Relaxed structures: P63/mmc TaS2(0001) on Fm-3m Pt(111)

3 cells of TaS2(0001) on 4 of Pt(111), with [01-10] along [10-1]; the film is strained by −3.3% and −3.3% in the plane and +2.7% along its normal. The learned potential PET-MAD placed the film on the substrate, for up to three pairs of terminations. DFT then relaxed up to 6 Å on each side of the interface, with the rest of the substrate held and the rest of the film rigid, and the same atoms of each slab alone.

The interface (24 Pt, 12 S and 6 Ta atoms), relaxed in r2SCAN+rVV10:
42
Lattice="5.5655 0 0 -2.7828 4.8199 0 0 0 36" pbc="T T F"
Pt 1.393 0.808 6.546
Pt 4.176 0.808 6.546
Pt 0.002 3.218 6.546
Pt 2.785 3.218 6.546
Pt 0.001 1.607 8.838
Pt 2.784 1.607 8.838
Pt -1.39 4.017 8.838
Pt 1.392 4.017 8.838
Pt 0 0 11.089
Pt 2.783 0 11.089
Pt -1.391 2.41 11.089
Pt 1.391 2.41 11.089
Pt 1.378 0.814 13.333
Pt -0.018 3.221 13.332
Pt 2.766 3.229 13.332
Pt 4.157 0.814 13.362
Pt -0.016 1.596 15.597
Pt 2.777 1.655 15.598
Pt -1.418 4.037 15.598
Pt 1.329 4.043 15.598
Pt 1.369 2.43 17.805
Pt 2.713 0.103 17.92
Pt -1.321 2.432 17.919
Pt 2.717 4.757 17.921
S 2.361 0.73 20.157
S -0.575 2.425 20.154
S 2.359 4.118 20.154
Ta 1.383 2.426 21.653
Ta 4.17 0.818 21.782
Ta -1.399 4.033 21.782
S 2.296 0.851 23.324
S -0.434 2.427 23.325
S 2.296 4 23.327
S 0.463 0.807 26.269
S 3.246 2.414 26.269
S 0.463 4.021 26.269
Ta 4.171 0.807 27.851
Ta 1.388 2.414 27.851
Ta -1.394 4.021 27.851
S 0.463 0.807 29.445
S 3.246 2.414 29.445
S 0.463 4.02 29.445

The strained slab of P63/mmc TaS2(0001) alone (12 S and 6 Ta atoms), relaxed in r2SCAN+rVV10:
18
Lattice="5.5655 0 0 -2.7828 4.8199 0 0 0 22.4" pbc="T T F"
S 2.336 0.802 6.543
S -0.445 2.408 6.543
S 2.338 4.016 6.543
Ta 4.193 0.807 8.135
Ta 1.413 2.418 8.134
Ta -1.368 4.02 8.135
S 2.338 0.807 9.718
S -0.443 2.412 9.718
S 2.34 4.02 9.718
S 0.471 0.811 12.703
S 3.253 2.418 12.703
S 0.471 4.025 12.703
Ta 4.178 0.811 14.284
Ta 1.396 2.418 14.284
Ta -1.387 4.025 14.284
S 0.47 0.811 15.878
S 3.253 2.418 15.878
S 0.47 4.024 15.878
